Relaxed structures: amorphous SiO2/HfO2 with an oxide layer of 50% La and 50% Yb

Each slab has the added oxide between SiO2 below and HfO2 above. Learned potentials melted, quenched and relaxed it. DFT then relaxed only its middle, for up to 12 steps.

A slab (Hf24La4O108Si24Yb4), relaxed in r2SCAN:
164
Lattice="10.5 0 0 0 10.5 0 0 0 29" pbc="T T F"
O 7.487 4.775 5.076
O 4.785 4.361 5.185
O 6.222 2.207 5.348
O 2.153 3.563 5.545
O 9.976 4.324 5.51
O 9.567 6.902 5.541
Si 6.265 3.812 5.634
O 0.274 1.742 5.835
Si 8.825 5.439 5.839
O 1.538 8.068 5.761
O 9.984 9.557 5.93
O 6.051 10.086 5.908
O 8.296 1.01 6.002
Si 0.625 3.317 6.08
Si 3.409 4.463 6.068
O 2.889 5.972 6.09
O 4.306 8.141 6.165
Si 6.728 1.001 6.332
Si 10.488 8.053 6.279
Si 9.77 0.587 6.423
Si 2.859 7.511 6.53
Si 5.507 8.925 6.911
O 6.395 3.799 7.255
O 8.242 5.737 7.325
O 6.797 7.999 7.349
O 0.604 3.731 7.634
O 3.838 4.085 7.602
O 0.049 7.833 7.931
O 9.853 0.628 8.03
O 6.477 1.127 7.96
Si 7.15 6.618 8.143
O 2.609 7.785 8.114
O 4.895 9.647 8.23
Si 5.287 4.387 8.264
O 5.663 5.964 8.331
Si 1.27 8.103 8.978
Si 5.904 0.115 9.095
Si 0.862 3.382 9.158
O 1.251 1.817 9.345
Si 0.27 0.516 9.367
O 1.178 9.692 9.378
O 7.686 7.067 9.607
O 5.269 3.68 9.713
O 7.088 9.695 9.752
O 9.936 3.709 9.875
O 1.999 4.235 9.983
O 5.164 1.03 10.195
O 1.136 7.192 10.262
Si 7.522 8.369 10.591
O 9.859 0.606 10.71
Si 4.99 2.513 10.831
O 3.45 2.593 11.419
Si 2.294 3.706 11.504
Si 9.864 3.717 11.488
O 8.873 8.356 11.502
O 6.33 8.07 11.665
Yb 10.451 6.986 11.908
O 8.789 2.624 11.997
O 0.826 3.223 12.034
O 9.338 5.125 12.049
Si 9.075 1.011 12.071
O 5.948 2.847 12.056
O 7.769 0.203 12.427
O 2.695 4.817 12.629
O 4.34 6.773 12.61
O 4.197 9.481 12.711
Si 5.133 8.199 12.761
La 6.993 4.424 13.13
O 1.721 7.296 13.239
Si 2.967 6.278 13.309
O 10.069 0.712 13.382
La 8.175 9.03 13.864
O 9.656 7.103 13.97
O 2.005 1.784 14.212
O 5.965 8.077 14.18
Yb 3.555 0.157 14.289
Si 0.709 0.861 14.531
O 7.743 2.781 14.508
O 5.091 3.725 14.673
O 1.347 9.885 14.765
O 5.875 0.229 14.886
O 3.1 6.096 14.935
O 0.212 4.56 15.052
Si 9.838 5.957 15.101
Hf 6.037 2.171 15.37
O 8.318 5.356 15.356
La 2.776 3.767 15.504
Yb 1.925 7.953 15.532
O 3.742 9.049 15.636
O 10.493 1.42 15.922
O 4.064 1.637 16.138
Yb 9.142 3.28 16.05
O 7.583 8.392 16.138
Hf 5.708 9.057 16.064
O 0.061 6.831 16.328
O 7.179 2.45 16.966
La 7.408 6.394 17.385
O 2.358 5.025 17.574
O 5.306 7.71 17.63
O 9.41 4.894 17.735
O 5.494 5.018 17.757
O 2.261 7.467 17.829
O 2.047 10.079 17.775
O 5.836 10.322 17.811
Hf 0.456 0.891 17.97
Hf 3.651 1.075 18.031
O 1.989 2.139 18.04
O 9.059 10.303 17.976
Hf 0.692 6.009 18.147
O 9.522 2.311 18.313
Hf 3.919 6.221 18.303
Hf 7.52 1.145 18.446
O 4.951 2.253 18.849
O 0.2 7.782 19.205
O 7.481 7.934 19.222
Hf 2.172 8.873 19.395
Hf 5.635 8.934 19.401
Hf 5.739 3.911 19.474
Hf 9.095 3.924 19.509
Hf 9.133 9.006 19.516
O 7.438 2.627 19.734
O 3.923 7.776 19.718
O 3.853 10.286 19.74
O 7.473 5.136 19.8
O 0.443 10.361 19.847
O 0.276 5.068 19.895
O 4.124 5.11 19.929
O 7.351 10.32 19.985
O 2.174 3.913 21.557
O 5.676 3.91 21.555
O 9.171 3.912 21.554
O 2.178 9.163 21.561
O 5.671 9.161 21.554
O 9.173 9.161 21.557
O 5.674 6.438 21.749
O 2.174 1.19 21.753
O 5.672 1.189 21.753
O 9.173 1.187 21.751
O 2.174 6.441 21.751
O 9.174 6.44 21.751
Hf 0.423 0.077 22.042
Hf 3.922 0.075 22.043
Hf 7.421 0.076 22.039
Hf 0.423 5.328 22.039
Hf 3.923 5.326 22.037
Hf 7.423 5.326 22.038
Hf 2.173 2.663 23.141
Hf 5.673 2.663 23.142
Hf 9.172 2.664 23.139
Hf 2.175 7.912 23.143
Hf 5.674 7.913 23.139
Hf 9.174 7.913 23.142
O 0.42 3.96 23.512
O 3.924 3.958 23.513
O 7.423 3.96 23.515
O 0.422 9.209 23.517
O 3.927 9.208 23.519
O 7.421 9.209 23.514
O 0.422 1.518 23.566
O 3.921 1.517 23.568
O 7.423 1.518 23.564
O 0.424 6.767 23.566
O 3.925 6.765 23.564
O 7.424 6.767 23.563

A slab (Hf24La4O108Si24Yb4), relaxed in r2SCAN:
164
Lattice="10.5 0 0 0 10.5 0 0 0 30" pbc="T T F"
O 8.751 1.072 5.496
O 0.899 1.515 5.613
O 9.747 3.645 5.704
O 7.981 8.925 5.774
O 6.188 0.344 5.974
O 3.649 1.097 6.028
O 9.071 6.394 5.98
Si 9.928 2.061 6.084
Si 7.746 10.481 6.214
O 7.373 4.471 6.353
Si 8.949 4.845 6.485
Si 2.13 1.106 6.612
Si 8.864 7.868 6.655
O 10.311 8.581 6.734
Si 5.07 1.144 6.826
O 5.533 2.681 6.993
O 1.906 10.106 7.188
Si 6.373 3.944 7.503
O 9.815 1.931 7.713
O 2.064 2.247 7.745
O 8.029 0.079 7.819
O 5.334 5.141 7.844
Si 0.784 9.171 7.871
O 9.45 4.824 8.042
O 8.181 7.773 8.14
O 4.922 0.519 8.326
O 1.421 7.861 8.557
Si 9.256 0.728 8.652
O 7.304 3.575 8.797
O 10.433 10.126 8.884
O 3.167 4.187 8.993
Si 4.35 5.271 9.113
Si 2.384 2.801 9.208
O 3.718 6.763 9.192
Si 8.546 4.58 9.394
O 6.052 7.459 9.6
Si 7.621 7.54 9.611
Si 2.037 6.935 9.724
Si 4.534 0.732 9.855
O 3.198 1.633 9.994
O 8.15 6.042 10.033
O 8.682 0.975 10.127
O 1.077 2.958 10.098
O 1.245 5.712 10.182
O 5.69 1.663 10.511
O 5.159 4.909 10.47
O 7.903 8.862 10.596
O 9.259 3.856 10.665
O 4.448 9.862 10.66
Yb 4.728 7.878 10.993
O 2.43 7.86 11.158
Si 8.35 10.31 11.22
Si 0.169 3.41 11.328
Si 5.12 4.587 12.044
Si 6.061 1.66 12.061
O 9.642 9.935 12.086
O 7.311 0.622 12.227
O 0.01 2.086 12.289
O 3.553 4.278 12.431
O 0.835 4.444 12.423
O 6.041 3.273 12.455
O 5.544 6.022 12.707
Si 2.243 7.994 12.79
O 4.915 0.982 13.041
Hf 0.427 0.401 13.123
Si 2.202 4.835 13.145
O 3.716 8.821 13.108
O 2.318 6.48 13.428
O 1.147 8.901 13.492
O 2.431 0.747 13.59
Si 3.833 10.408 13.61
O 2.251 4.2 14.663
Yb 6.173 6.333 14.711
O 7.944 2.379 14.795
O 9.993 0.54 14.908
O 6.908 8.271 14.867
O 5.33 4.176 15.117
O 4.218 10.364 15.195
La 3.631 2.337 15.472
Si 8.655 1.193 15.595
O 4.479 6.887 15.806
O 7.564 0.063 15.996
Hf 6.961 3.651 15.958
O 7.689 5.432 16.016
Si 7.549 8.939 16.161
La 2.727 5.645 16.408
O 9.079 8.543 16.609
Yb 4.36 8.805 16.57
La 0.761 9.831 16.71
O 2.325 1.007 16.977
O 9.207 1.839 17.013
O 2.285 8.091 16.967
O 5.956 2.644 17.322
O 2.891 3.526 17.431
O 6.484 8.491 17.399
La 9.245 6.911 18.225
O 0.955 5.863 18.63
Hf 2.262 2.131 18.697
O 0.595 0.679 18.8
O 7.18 5.908 18.802
O 4.21 8.895 18.754
O 7.515 0.652 18.921
O 4.197 6.248 18.886
Hf 9.329 1.778 18.966
O 4.146 1.271 19.078
Yb 2.344 7.572 19.135
O 0.372 8.597 19.127
Hf 6.035 2.084 19.171
Hf 5.923 7.55 19.211
O 0.281 3.145 19.314
O 7.969 3.133 19.576
O 7.938 8.261 19.691
O 2.611 3.697 20.154
O 5.612 3.728 20.243
Hf 0.808 4.806 20.299
Hf 7.436 4.859 20.424
Hf 4.07 4.992 20.447
Hf 4.085 10.164 20.397
Hf 0.772 10.046 20.47
Hf 7.485 9.962 20.519
O 9.376 5.603 20.678
O 5.729 8.914 20.696
O 2.462 8.966 20.708
O 9.364 0.573 20.831
O 2.279 0.942 20.849
O 2.338 6.146 20.942
O 5.889 0.885 20.953
O 5.852 6.2 20.968
O 0.608 4.936 22.564
O 4.099 4.929 22.561
O 7.601 4.93 22.559
O 0.6 10.186 22.559
O 4.101 10.181 22.557
O 7.605 10.179 22.557
O 0.603 2.214 22.75
O 4.102 2.207 22.754
O 7.604 2.206 22.753
O 0.604 7.462 22.753
O 4.103 7.455 22.756
O 7.604 7.456 22.754
Hf 2.35 1.095 23.039
Hf 5.852 1.093 23.041
Hf 9.354 1.094 23.043
Hf 2.353 6.343 23.048
Hf 5.852 6.343 23.044
Hf 9.355 6.345 23.043
Hf 0.604 3.679 24.145
Hf 4.102 3.678 24.144
Hf 7.603 3.678 24.142
Hf 0.604 8.932 24.143
Hf 4.104 8.929 24.141
Hf 7.605 8.929 24.142
O 2.353 4.973 24.524
O 5.851 4.971 24.517
O 9.35 4.972 24.515
O 2.351 10.224 24.512
O 5.852 10.222 24.514
O 9.351 10.222 24.517
O 2.351 2.53 24.568
O 5.853 2.53 24.567
O 9.355 2.53 24.57
O 2.353 7.783 24.571
O 5.854 7.781 24.568
O 9.355 7.781 24.57

A slab (Hf24La4O108Si24Yb4), relaxed in r2SCAN:
164
Lattice="10.5 0 0 0 10.5 0 0 0 30" pbc="T T F"
O 8.5 3.417 5.21
O 6.526 1.433 5.728
Si 7.221 2.867 6.13
O 3.839 0.305 6.298
O 5.876 3.805 6.342
Si 9.366 3.855 6.599
Si 5.399 0.698 6.694
O 0.466 3.497 6.819
O 9.153 5.465 6.752
O 6.089 9.77 6.962
O 1.533 9.385 7.149
Si 2.679 0.043 7.446
O 3.312 3.668 7.443
O 8.234 2.994 7.482
O 7.688 7.738 7.54
O 1.906 1.447 7.678
Si 1.785 3.06 7.744
Si 4.943 3.433 7.653
O 5.182 1.82 7.885
Si 8.811 6.591 7.873
O 10.291 7.312 8.065
Si 6.584 8.789 8.13
Si 1.046 8.331 8.328
O 5.672 4.279 8.833
O 2.461 7.602 8.771
O 5.242 8.067 8.752
O 3.459 9.999 8.792
O 8.081 5.749 9.07
O 1.367 3.552 9.241
O 7.314 9.8 9.178
Si 3.756 8.474 9.323
O 0.505 9.265 9.542
Si 6.738 5.051 9.776
Si 6.556 0.033 10.45
O 3.22 5.285 10.523
O 4.99 0.539 10.58
Si 2.313 3.925 10.572
O 5.807 6.066 10.626
O 7.499 1.308 10.666
O 2.168 0.528 10.808
O 4 7.911 10.842
O 3.38 2.737 10.875
O 7.185 3.95 10.859
Si 1.127 9.763 11.028
O 9.497 2.983 11.223
Si 4.31 6.306 11.203
Si 3.601 1.156 11.3
Si 7.914 2.64 11.398
O 6.747 9.328 11.476
O 1.232 4.181 11.802
O 10.261 10.245 11.838
O 1.938 8.773 11.972
Si 10.168 4.111 12.151
O 9.36 5.544 12.152
O 4.207 6.401 12.813
O 7.318 7.192 12.813
O 3.838 0.977 12.89
Si 6.937 8.769 12.945
O 7.642 2.424 13.005
Si 8.37 6.11 13.331
Yb 3.592 8.428 13.354
Si 9.868 9.897 13.359
O 8.268 9.547 13.559
O 9.836 3.638 13.732
O 5.645 9.146 13.793
O 5.016 3.642 13.854
O 0.254 8.689 13.936
O 7.574 4.886 14.075
O 1.747 2.234 14.206
Si 8.207 3.378 14.184
O 10.018 0.697 14.326
O 1.297 6.187 14.361
Hf 3.864 2.3 14.491
O 9.214 6.761 14.541
Si 0.265 7.317 14.797
Yb 4.458 5.444 14.884
Si 0.845 1.253 15.14
Yb 1.103 4.204 15.155
O 3.799 7.562 15.29
O 8.024 2.727 15.642
O 3.132 3.976 15.581
La 7.168 0.038 15.698
O 1.657 0.046 15.778
O 4.87 1.337 15.946
O 6.941 8.318 16.21
O 0.306 2.287 16.294
O 9.993 4.771 16.411
O 0.199 7.697 16.361
O 5.057 5.582 17.049
La 8.438 6.747 17.03
Hf 9.253 3.21 17.249
La 4.759 8.063 17.292
O 8.961 10.483 17.286
La 0.768 9.542 17.634
O 6.368 0.155 17.932
Hf 4.665 1.214 17.968
O 3.425 10.178 18.139
O 3.417 2.762 18.53
O 8.525 4.715 18.456
O 9.389 8.084 18.643
O 6.021 2.931 18.707
Hf 4.707 4.515 18.682
O 6.721 8.207 18.885
Hf 8.029 9.852 18.956
O 9.963 2.692 19.087
O 2.837 7.802 19.072
O 2.942 4.89 19.795
O 10.045 10.105 19.824
O 5.472 5.847 19.871
O 4.735 0.936 20.17
O 7.944 0.971 20.221
Hf 9.448 4.652 20.2
O 1.702 1.033 20.319
O 0.487 6.132 20.252
Yb 3.204 9.824 20.264
Hf 2.784 2.796 20.45
Hf 2.423 6.666 20.547
Hf 10.16 1.448 20.596
Hf 6.353 2.154 20.559
O 8.375 6.288 20.642
Hf 6.487 7.311 20.614
Hf 9.862 7.891 20.562
O 0.909 3.411 21.086
O 4.672 3.377 21.091
O 8.13 3.426 21.105
O 1.29 8.512 21.094
O 4.705 8.474 21.09
O 8.077 8.774 21.078
O 2.891 2.094 22.701
O 6.387 2.098 22.704
O 9.893 2.102 22.699
O 2.892 7.346 22.692
O 6.392 7.35 22.696
O 9.892 7.351 22.7
O 2.892 4.62 22.888
O 6.393 4.625 22.891
O 9.891 4.629 22.897
O 2.893 9.873 22.894
O 6.394 9.877 22.889
O 9.893 9.878 22.886
Hf 1.139 3.51 23.183
Hf 4.642 3.505 23.182
Hf 8.143 3.512 23.184
Hf 1.142 8.76 23.178
Hf 4.644 8.759 23.178
Hf 8.143 8.761 23.179
Hf 2.893 0.843 24.285
Hf 6.393 0.843 24.284
Hf 9.894 0.845 24.281
Hf 2.893 6.093 24.276
Hf 6.393 6.096 24.279
Hf 9.893 6.099 24.285
O 1.139 2.137 24.657
O 4.638 2.138 24.661
O 8.144 2.137 24.655
O 1.144 4.948 24.708
O 4.642 4.947 24.702
O 8.14 4.948 24.713
O 1.145 7.389 24.651
O 4.641 7.388 24.65
O 8.142 7.39 24.652
O 1.141 10.195 24.707
O 4.645 10.196 24.706
O 8.143 10.195 24.707

A slab (Hf24La4O108Si24Yb4), relaxed in r2SCAN:
164
Lattice="10.5 0 0 0 10.5 0 0 0 29" pbc="T T F"
O 1.021 2.878 5.295
O 8.848 3.365 5.274
O 9.662 0.844 5.425
O 8.934 8.699 5.422
O 3.728 3.622 5.46
O 1.872 5.429 5.481
O 8.555 5.945 5.504
O 5.6 1.878 5.763
Si 10.038 2.383 5.814
O 6.349 4.383 5.756
Si 2.183 3.877 5.89
Si 7.954 4.515 6.021
O 3.03 7.819 6.109
Si 5.149 3.364 6.208
Si 9.135 7.288 6.223
Si 8.817 10.15 6.157
O 4.617 9.996 6.277
O 7.244 10.468 6.274
Si 1.817 6.752 6.437
O 0.26 7.228 6.401
Si 5.798 0.552 6.653
Si 4.233 8.568 6.944
O 5.679 7.827 7.139
O 10.024 2.492 7.442
O 2.139 3.711 7.511
O 8.171 4.303 7.636
O 8.223 7.359 7.582
O 9.385 9.998 7.658
O 4.959 3.397 7.836
O 2.187 6.271 7.948
O 5.723 0.973 8.235
Si 6.803 7.678 8.308
Si 9.48 3.697 8.384
O 0.044 4.913 8.487
Si 1.66 4.864 8.543
O 3.749 8.803 8.458
O 1.15 9.013 8.455
Si 10.202 9.527 8.939
Si 5.247 2.307 9.015
O 6.439 6.451 9.275
O 6.88 9.015 9.278
Si 2.51 9.092 9.451
O 10.465 0.313 9.9
O 3.907 2.455 9.948
O 9.059 3.217 9.853
O 9.311 8.592 9.94
O 2.165 4.534 10.026
O 6.425 2.328 10.142
O 2.679 10.463 10.235
O 4.724 4.877 10.434
O 2.518 7.91 10.587
Si 7.875 9.078 10.554
Si 3.506 3.888 10.699
Si 5.821 6.039 10.727
O 8.145 0.294 11.027
O 5.014 7.338 11.308
Si 9.899 0.473 11.387
Si 6.938 1.548 11.455
Si 9.258 3.24 11.456
O 6.956 5.513 11.689
O 10.253 1.982 11.772
Si 3.538 7.742 11.847
O 7.542 8.326 11.889
O 9.83 4.593 12.039
La 3.333 0.949 12.136
O 7.876 2.667 12.189
O 3.124 3.491 12.189
O 5.878 0.776 12.335
O 10.193 9.81 12.422
Yb 8.616 6.334 12.631
O 3.676 9.062 12.838
O 2.983 6.617 12.859
O 0.199 7.211 12.907
La 1.443 4.904 13.32
O 1.699 1.394 13.585
Si 10.242 8.617 13.569
La 6.357 9.121 14.031
O 8.79 8.223 14.21
O 8.379 5.325 14.428
O 9.562 1.385 14.477
Yb 2.734 7.922 14.648
Si 0.605 1.804 14.68
O 0.769 9.113 14.744
O 0.553 3.437 15
La 7.93 2.999 15.068
O 4.747 7.663 15.188
O 1.839 6.134 15.268
O 6.863 0.192 15.525
O 5.878 2.82 15.929
Yb 8.707 6.686 15.99
O 7.042 8.16 16.146
O 1.139 1.253 16.155
Hf 0.54 9.934 16.714
Hf 5.489 6.989 16.893
O 2.211 8.348 16.869
O 10.272 5.599 17
O 7.114 5.688 17.054
Hf 7.705 9.89 17.117
Yb 0.335 3.456 17.207
Hf 1.611 6.246 17.241
O 9.522 8.536 17.226
O 9.371 0.534 17.262
O 3.885 5.897 17.363
O 8.673 3.348 17.493
Hf 5.5 2.068 17.616
O 3.642 1.441 17.788
O 2.012 4.514 18.115
O 4.693 8.427 18.228
O 6.994 0.917 18.291
O 1.276 10.101 18.538
O 5.658 3.748 18.688
O 7.332 8.57 18.737
Hf 7.512 4.743 18.837
O 0.484 2.111 18.902
O 0.872 7.445 18.926
Hf 2.629 8.546 18.903
Hf 9.06 1.498 19.1
Hf 3.907 4.877 19.171
Hf 2.366 1.366 19.261
O 5.86 6.144 19.292
Hf 9.498 8.162 19.305
O 8.523 6.454 19.747
Hf 5.822 7.992 19.796
O 8.973 10.091 19.839
O 3.193 3.095 19.909
O 8.233 3.144 19.899
O 3.299 6.739 19.858
O 3.286 10.128 19.933
O 4.607 1.35 21.495
O 9.854 1.347 21.476
O 4.605 4.848 21.494
O 9.855 4.842 21.48
O 4.607 8.344 21.494
O 9.855 8.348 21.477
O 2.079 1.346 21.682
O 7.326 1.343 21.679
O 2.08 4.842 21.685
O 7.325 4.844 21.673
O 2.082 8.347 21.684
O 7.326 8.343 21.67
Hf 3.197 3.094 21.981
Hf 8.444 3.094 21.957
Hf 3.198 6.595 21.978
Hf 8.445 6.594 21.957
Hf 3.195 10.097 21.977
Hf 8.443 10.093 21.956
Hf 0.602 1.343 23.066
Hf 5.862 1.342 23.077
Hf 0.607 4.841 23.067
Hf 5.862 4.843 23.074
Hf 0.606 8.345 23.065
Hf 5.864 8.341 23.072
O 9.812 3.093 23.432
O 9.813 6.595 23.432
O 4.566 10.097 23.449
O 9.81 10.099 23.431
O 1.754 3.091 23.502
O 4.568 3.098 23.454
O 7.01 3.095 23.49
O 1.753 6.594 23.494
O 4.566 6.595 23.454
O 7.011 6.594 23.488
O 1.752 10.094 23.498
O 7.01 10.088 23.491

A slab (Hf24La4O108Si24Yb4), relaxed in r2SCAN:
164
Lattice="10.5 0 0 0 10.5 0 0 0 30" pbc="T T F"
O 0.058 4.29 5.46
O 0.013 8.662 5.452
O 8.322 10.027 5.53
O 9.067 2.102 5.568
O 1.52 6.485 5.702
O 8.272 7.332 5.725
O 6.614 1.457 5.849
O 2.605 4.09 5.824
O 2.578 8.879 5.791
O 8.034 4.657 5.922
Si 9.26 3.594 6.128
Si 9.034 8.709 6.101
Si 8.101 0.973 6.204
Si 1.323 4.971 6.199
Si 1.286 8.006 6.18
O 4.821 10.1 6.215
O 4.25 2.17 6.309
O 4.728 7.453 6.346
O 4.949 4.838 6.647
Si 3.943 8.838 6.641
Si 5.319 1.043 6.705
Si 3.852 3.66 6.737
Si 8.076 6.075 6.729
Si 5.199 6.271 7.351
O 6.773 6.34 7.612
O 9.481 3.463 7.745
O 9.126 8.83 7.726
O 8.233 0.871 7.827
O 1.112 4.947 7.827
O 9.29 6.03 7.81
O 1.049 8.034 7.792
O 3.565 8.89 8.22
O 5.707 0.946 8.295
O 3.523 3.583 8.297
Si 10.117 4.784 8.45
Si 10.39 8.672 8.728
O 0.483 10.188 8.727
O 4.507 6.543 8.799
Si 7.152 0.854 9.046
O 1.491 1.993 9.074
Si 3.912 7.896 9.45
Si 2.899 2.874 9.622
Si 1.091 0.617 9.851
O 7.367 2.201 10.021
O 10.136 4.795 10
O 7.096 10.125 10.052
O 9.834 8.396 10.215
O 2.546 7.728 10.345
O 3.907 1.905 10.39
O 4.987 8.545 10.439
O 2.387 4.067 10.634
O 2.36 10.321 10.586
O 10.461 0.44 11.098
La 7.256 8.012 11.24
Yb 4.707 0.131 11.281
Si 9.657 4.817 11.509
Si 2.305 8.901 11.454
Si 7.576 2.649 11.567
Si 10.063 9.395 11.573
O 9.09 3.301 11.826
O 8.837 6.106 11.894
O 6.605 3.873 11.986
Si 2.224 4.561 12.174
O 0.897 8.694 12.188
O 0.537 4.789 12.419
O 3.459 9.165 12.511
O 7.535 1.398 12.589
O 2.89 5.936 12.609
O 8.886 9.088 12.559
O 6.189 9.548 12.719
O 6.064 6.364 12.752
O 2.429 3.33 13.202
O 5.059 1.185 13.305
Si 6.479 4.876 13.307
Yb 4.261 7.349 13.345
Si 6.53 0.435 13.516
La 0.123 2.763 14.019
La 10.196 6.658 14.102
O 5.296 4.227 14.263
O 7.78 4.877 14.283
Yb 3.944 2.528 14.528
O 7.123 0.377 14.987
O 1.071 8.06 15
O 2.035 1.557 15.127
O 4.213 7.625 15.315
O 0.408 4.596 15.36
O 9.136 2.704 15.83
O 0.023 0.036 15.959
La 6.7 4.002 16.331
O 9.535 7.087 16.277
Si 1.34 0.906 16.417
Yb 8.48 0.651 16.551
O 4.671 2.59 16.573
Hf 0.4 8.543 16.739
O 6.263 6.444 16.981
Hf 10.148 3.99 17.079
Hf 4.358 7.094 17.122
O 0.771 2.181 17.311
O 8.723 9.123 17.409
O 2.108 10.376 17.393
Hf 8.014 7.131 17.616
O 2.185 7.638 17.625
O 7.39 2.059 17.651
O 8.509 5.032 17.721
O 3.71 5.353 17.707
Hf 4.406 2.117 18.5
O 0.596 5.254 18.517
O 4.441 0.179 18.913
O 4.322 8.115 18.915
O 0.381 8.939 18.868
O 9.434 0.71 18.956
Hf 2.366 5.853 19.061
O 7.061 8.394 19.128
Hf 2.432 9.137 19.091
O 2.597 2.437 19.153
O 9.812 3.249 19.25
O 9.15 7.118 19.262
Hf 0.751 1.762 19.386
Hf 8.998 9.296 19.518
Hf 7.834 2.236 19.555
O 5.836 2.818 19.602
Hf 9.511 5.334 19.972
Hf 5.532 9.388 19.96
O 7.079 0.29 20.144
O 1.685 0.139 20.246
O 7.869 4.235 20.428
O 2.149 7.441 20.393
O 2.727 4.676 20.532
O 8.758 1.695 21.422
O 0.873 2.151 21.503
O 3.953 9.734 21.477
O 0.42 5.252 21.571
O 8.856 6.453 21.751
O 9.028 9.284 21.807
O 5.439 5.667 21.868
O 6.344 9.042 21.949
Hf 2.233 0.491 22.149
Hf 1.947 3.836 22.113
Hf 6.931 4.149 22.134
Hf 7.373 0.387 22.216
O 6.236 2.227 22.289
Hf 1.839 7.098 22.37
O 1.381 9.067 22.485
O 3.26 2.387 22.64
Hf 7.511 7.571 22.896
Hf 9.931 2.072 23.059
O 2.875 5.293 23.119
O 8.564 3.567 23.181
Hf 9.719 5.38 23.276
Hf 4.719 9.207 23.352
Hf 10.104 9.351 23.518
O 7.441 5.643 23.583
O 3.422 7.621 23.578
O 8.753 0.529 23.724
O 0.751 0.623 23.669
Hf 4.846 1.978 23.722
O 0.527 3.761 23.702
Hf 4.729 5.88 23.683
O 6.037 0.288 23.842
O 0.303 7.04 23.762
O 3.524 0.27 23.882
O 5.808 7.593 24.115
O 5.176 3.928 24.197
O 8.57 8.329 24.289

A slab (Hf24La4O108Si24Yb4), relaxed in r2SCAN:
164
Lattice="10.5 0 0 0 10.5 0 0 0 29" pbc="T T F"
O 4.976 3.59 5.22
O 7.311 4.863 5.271
O 5.118 6.359 5.28
O 6.064 8.851 5.332
O 5.819 0.955 5.421
O 8.697 2.614 5.526
O 8.28 0.032 5.552
O 0.345 1.408 5.598
O 3.318 1.573 5.698
Si 5.746 4.946 5.736
O 3.46 8.271 5.935
Si 4.845 2.131 5.972
O 9.864 5.05 6.029
Si 5.002 7.804 6.01
Si 6.719 10.214 5.957
Si 9.296 1.217 6.102
Si 8.514 4.124 6.084
Si 1.825 1.175 6.276
O 1.703 10.051 6.282
O 1.164 7.209 6.487
Si 2.095 8.552 6.762
Si 0.31 5.913 7.061
O 5.679 4.941 7.369
O 5.481 2.404 7.482
O 1.847 2.175 7.564
O 7.958 3.794 7.58
O 5.318 7.782 7.61
O 6.62 9.999 7.594
O 9.252 0.925 7.731
O 1.253 4.799 7.793
Si 6.4 3.652 8.053
O 9.771 6.56 8.086
O 2.117 8.838 8.36
Si 1.799 3.466 8.542
Si 5.643 9.071 8.543
O 8.858 8.914 8.76
O 4.357 10.012 8.861
Si 9.343 1.054 9.282
Si 9.505 7.533 9.274
O 3.192 3.93 9.39
O 0.178 0.162 9.636
O 6.41 3.42 9.61
Si 1.2 9.371 9.636
O 9.16 2.563 9.809
O 0.972 3.155 9.902
O 6.484 8.763 9.876
O 7.997 0.491 10.019
O 8.305 6.732 10.008
O 0.357 7.997 10.113
Si 7.951 9.359 10.13
Si 3.921 9.852 10.509
O 2.297 9.875 10.67
Si 10.168 3.299 10.85
Si 3.549 4.333 10.954
O 9.787 4.896 11.017
O 4.022 5.871 11.133
O 4.297 8.386 11.101
Si 6.351 3.395 11.203
Si 8.375 5.697 11.228
O 4.554 0.524 11.342
O 4.771 3.429 11.587
O 7.119 4.777 11.582
O 8.577 9.206 11.591
O 6.895 2.191 12.093
O 2.383 4.059 12.063
Si 4.184 7.16 12.156
O 9.948 2.601 12.268
Yb 8.439 0.686 12.47
O 8.52 6.659 12.485
La 0.364 6.992 13.143
O 2.837 7.339 13.082
Yb 5.155 1.184 13.169
O 5.458 7.106 13.204
Si 2.361 4.145 13.709
O 6.823 0.1 13.761
O 9.967 0.686 13.938
O 0.997 4.941 14.039
Hf 7.324 6.59 14.087
O 3.708 4.782 14.34
O 2.088 2.671 14.383
O 3.697 10.414 14.5
O 6.777 4.836 14.688
O 0.422 8.724 14.715
La 10.042 3.015 14.787
O 9.292 6.351 14.771
O 4.804 2.276 15.099
Si 10.435 10.231 15.144
La 3.528 8.04 15.315
O 7.341 8.005 15.53
Hf 2.966 1.295 15.6
O 8.005 2.082 15.586
Hf 5.157 4.191 15.575
Yb 6.98 10.384 15.82
O 1.132 0.53 15.907
O 9.082 9.934 16.018
Yb 9.451 7.765 16.288
O 4.984 6.204 16.554
O 5.299 9.047 16.628
O 1.937 7.205 16.832
O 10.101 2.873 17.214
O 3.807 3.72 17.222
Hf 6.445 7.656 17.43
Hf 7.876 2.474 17.503
O 8.197 6.464 17.507
O 3.398 0.95 17.598
O 6.331 1.168 17.622
O 6.233 3.784 17.578
O 0.035 8.819 17.916
Hf 4.847 2.243 18.344
Hf 4.379 5.377 18.316
O 7.699 8.842 18.537
O 8.872 0.988 18.706
Hf 1.451 7.555 18.667
Hf 10.311 2.46 19.102
O 2.555 5.691 19.146
O 5.775 6.604 19.084
O 2.704 8.934 19.099
O 2.058 2.463 19.199
O 8.522 3.525 19.159
Hf 9.339 9.579 19.296
Hf 2.678 0.342 19.412
La 8.069 5.656 19.533
O 4.55 3.963 19.821
O 0.518 0.581 19.992
O 4.489 0.966 19.955
O 0.379 4.22 20.139
O 10.32 7.734 20.099
Hf 2.415 3.994 20.266
O 3.737 2.511 21.713
O 8.988 2.507 21.712
O 3.739 6.004 21.708
O 8.987 6.009 21.708
O 3.737 9.521 21.705
O 8.985 9.519 21.704
O 1.012 2.509 21.911
O 6.263 2.506 21.902
O 1.01 6.006 21.905
O 6.261 6.002 21.909
O 1.01 9.511 21.901
O 6.259 9.506 21.905
Hf 5.144 0.756 22.194
Hf 10.394 0.759 22.196
Hf 5.144 4.253 22.199
Hf 10.396 4.256 22.2
Hf 5.15 7.754 22.195
Hf 10.397 7.759 22.192
Hf 2.481 2.508 23.299
Hf 7.727 2.504 23.294
Hf 2.482 6.006 23.29
Hf 7.732 6.003 23.293
Hf 2.481 9.511 23.289
Hf 7.732 9.508 23.29
O 1.328 0.756 23.723
O 3.77 0.759 23.667
O 6.577 0.756 23.72
O 9.019 0.756 23.669
O 1.331 4.26 23.725
O 3.772 4.258 23.671
O 6.58 4.252 23.724
O 9.02 4.258 23.668
O 1.335 7.759 23.713
O 3.774 7.76 23.66
O 6.585 7.754 23.72
O 9.024 7.76 23.661
